Relaxed structures: monolayer GeSe on Sb(01-12)

The learned potential PET-MAD placed the sheet on the contact. DFT then relaxed the sheet and the contact's outer planes.

The sheet on a slab of the contact (Ge18Sb64Se18), relaxed in r2SCAN+rVV10:
100
Lattice="3.7683 9.2557 0 -15.0732 4.6279 0 0 0 29.0828" pbc="T T F"
Sb -0.137 3.639 6.901
Sb -6.26 4.218 6.901
Sb -12.384 4.796 6.901
Sb -2.963 7.11 6.901
Sb -9.087 7.689 6.901
Sb 0.334 10.002 6.901
Sb -5.79 10.581 6.901
Sb -11.913 11.159 6.901
Sb -0.57 0.7 7.131
Sb -3.396 4.171 7.131
Sb -9.52 4.749 7.131
Sb -0.099 7.063 7.131
Sb -6.222 7.641 7.131
Sb -12.346 8.22 7.131
Sb -2.925 10.534 7.131
Sb -9.048 11.112 7.131
Sb -0.21 3.729 9.804
Sb -6.333 4.307 9.804
Sb -12.457 4.886 9.804
Sb -3.036 7.2 9.804
Sb -9.16 7.778 9.804
Sb 0.261 10.092 9.804
Sb -5.862 10.671 9.804
Sb -11.986 11.249 9.804
Sb -0.248 0.305 10.02
Sb -3.075 3.776 10.02
Sb -9.198 4.354 10.02
Sb 0.223 6.668 10.02
Sb -5.901 7.247 10.02
Sb -12.024 7.825 10.02
Sb -2.604 10.139 10.02
Sb -8.727 10.718 10.02
Sb 0.111 3.334 13.12
Sb -6.012 3.913 13.12
Sb -12.136 4.491 13.12
Sb -2.715 6.805 13.12
Sb -8.838 7.383 13.12
Sb 0.582 9.697 13.12
Sb -5.541 10.276 13.12
Sb -11.665 10.854 13.12
Sb -0.321 0.395 13.303
Sb -3.148 3.866 13.303
Sb -9.271 4.444 13.303
Sb 0.15 6.758 13.303
Sb -5.974 7.336 13.303
Sb -12.097 7.915 13.303
Sb -2.677 10.229 13.303
Sb -8.8 10.807 13.303
Sb -0.083 3.639 16.007
Sb -6.21 4.221 16.012
Sb -12.327 4.788 16.016
Sb -2.911 7.081 16
Sb -9.027 7.656 15.987
Sb 0.383 9.964 16.035
Sb -5.737 10.57 16.002
Sb -11.853 11.147 16.006
Sb -2.988 3.564 16.24
Sb -9.108 4.172 16.217
Sb 0.317 6.486 16.217
Sb -5.812 7.067 16.216
Sb -11.923 7.638 16.22
Sb -2.521 9.932 16.247
Sb -8.635 10.504 16.233
Sb -0.157 0.115 16.25
Ge -11.002 4.541 19.41
Ge -7.22 4.535 19.427
Ge -3.449 4.511 19.401
Ge 0.309 4.488 19.422
Ge -11.016 9.115 19.378
Ge -7.221 9.127 19.418
Ge 0.294 9.187 19.407
Ge -14.762 4.579 19.496
Ge -3.496 9.167 19.457
Se -9.114 2.808 19.606
Se -5.342 2.784 19.557
Se -1.574 2.763 19.618
Se -12.897 7.384 19.645
Se -9.116 7.398 19.576
Se -1.586 7.458 19.558
Se 2.185 7.471 19.563
Se -9.126 12.071 19.579
Se -5.348 7.392 19.678
Se -11.008 9.765 21.845
Se -11.003 5.119 21.893
Se -7.231 5.108 21.915
Se -3.449 5.125 21.92
Se 0.301 5.15 21.878
Se -7.243 9.758 21.874
Se -3.456 9.777 21.93
Se 0.302 9.772 21.889
Ge -5.339 2.248 22.041
Se -14.775 5.131 22.013
Ge -1.588 6.865 22.04
Ge 2.191 6.865 22.031
Ge -9.127 11.483 22.041
Ge -1.583 2.233 22.105
Ge -12.882 6.841 22.129
Ge -9.115 6.836 22.057
Ge -5.339 6.817 22.146
Ge -5.358 11.481 22.079

The sheet on a slab of the contact (Ge18Sb80Se18), relaxed in r2SCAN+rVV10:
116
Lattice="3.7683 9.2557 0 -15.0732 4.6279 0 0 0 32.1649" pbc="T T F"
Sb -0.497 0.61 7.05
Sb -0.458 4.034 6.993
Sb -3.323 4.081 7.05
Sb -6.582 4.612 6.993
Sb -9.447 4.659 7.05
Sb -12.705 5.191 6.993
Sb -0.026 6.973 7.05
Sb -3.285 7.505 6.993
Sb -6.149 7.552 7.05
Sb -12.273 8.13 7.05
Sb -9.408 8.083 6.993
Sb -2.852 10.444 7.05
Sb 0.013 10.397 6.993
Sb -8.975 11.023 7.05
Sb -6.111 10.976 6.993
Sb -12.234 11.554 6.993
Sb -0.137 3.639 9.941
Sb -6.26 4.218 9.941
Sb -12.384 4.796 9.941
Sb -2.963 7.11 9.941
Sb -9.087 7.689 9.941
Sb 0.334 10.002 9.941
Sb -5.79 10.581 9.941
Sb -11.913 11.159 9.941
Sb -0.57 0.7 9.957
Sb -3.396 4.171 9.957
Sb -9.52 4.749 9.957
Sb -0.099 7.063 9.957
Sb -6.222 7.641 9.957
Sb -12.346 8.22 9.957
Sb -2.925 10.534 9.957
Sb -9.048 11.112 9.957
Sb -0.248 0.305 13.139
Sb -0.21 3.729 13.062
Sb -3.075 3.776 13.139
Sb -6.333 4.307 13.062
Sb -9.198 4.354 13.139
Sb -12.457 4.886 13.062
Sb 0.223 6.668 13.139
Sb -5.901 7.247 13.139
Sb -3.036 7.2 13.062
Sb -12.024 7.825 13.139
Sb -9.16 7.778 13.062
Sb -2.604 10.139 13.139
Sb 0.261 10.092 13.062
Sb -8.727 10.718 13.139
Sb -5.862 10.671 13.062
Sb -11.986 11.249 13.062
Sb 0.111 3.334 16.236
Sb -6.012 3.913 16.236
Sb -12.136 4.491 16.236
Sb -2.715 6.805 16.236
Sb -8.838 7.383 16.236
Sb 0.582 9.697 16.236
Sb -5.541 10.276 16.236
Sb -11.665 10.854 16.236
Sb -0.321 0.395 16.255
Sb -3.148 3.866 16.255
Sb -9.271 4.444 16.255
Sb 0.15 6.758 16.255
Sb -5.974 7.336 16.255
Sb -12.097 7.915 16.255
Sb -2.677 10.229 16.255
Sb -8.8 10.807 16.255
Sb -2.903 7.06 19.145
Sb -9.023 7.651 19.134
Sb -0.134 0.114 19.245
Sb -2.965 3.557 19.239
Sb -0.078 3.635 19.164
Sb -9.09 4.158 19.198
Sb -6.21 4.205 19.166
Sb -12.323 4.775 19.173
Sb 0.343 6.485 19.196
Sb -5.785 7.051 19.199
Sb -11.903 7.624 19.209
Sb -2.498 9.919 19.244
Sb 0.385 9.954 19.189
Sb -8.613 10.506 19.208
Sb -5.731 10.554 19.154
Sb -11.846 11.138 19.154
Ge -3.475 4.434 22.425
Ge 0.269 4.404 22.445
Ge -11.029 4.485 22.444
Ge -11.035 9.046 22.418
Ge -7.234 4.475 22.48
Ge -7.258 9.061 22.456
Ge -3.512 9.101 22.469
Ge 0.273 9.14 22.491
Ge -11.032 13.747 22.507
Se -5.365 2.714 22.603
Se -12.921 7.314 22.646
Se -9.142 7.322 22.647
Se -1.6 7.4 22.596
Se 2.148 7.398 22.615
Se -9.151 12.004 22.587
Se -5.369 12.005 22.626
Se -1.61 2.68 22.664
Se -5.377 7.329 22.666
Se -11.035 5.044 24.939
Se -3.475 5.056 24.938
Se 0.271 5.075 24.918
Se -11.035 9.689 24.884
Se -7.267 9.693 24.911
Se -3.486 9.703 24.945
Se -7.254 5.047 24.977
Se -14.798 5.06 25.019
Se 0.272 9.705 24.985
Ge -5.372 2.179 25.09
Ge -12.909 6.771 25.133
Ge -9.148 6.763 25.125
Ge -5.359 6.755 25.143
Ge -1.609 6.794 25.074
Ge 2.159 6.784 25.079
Ge -9.156 11.416 25.054
Ge -5.38 11.417 25.095
Ge -1.607 2.166 25.152
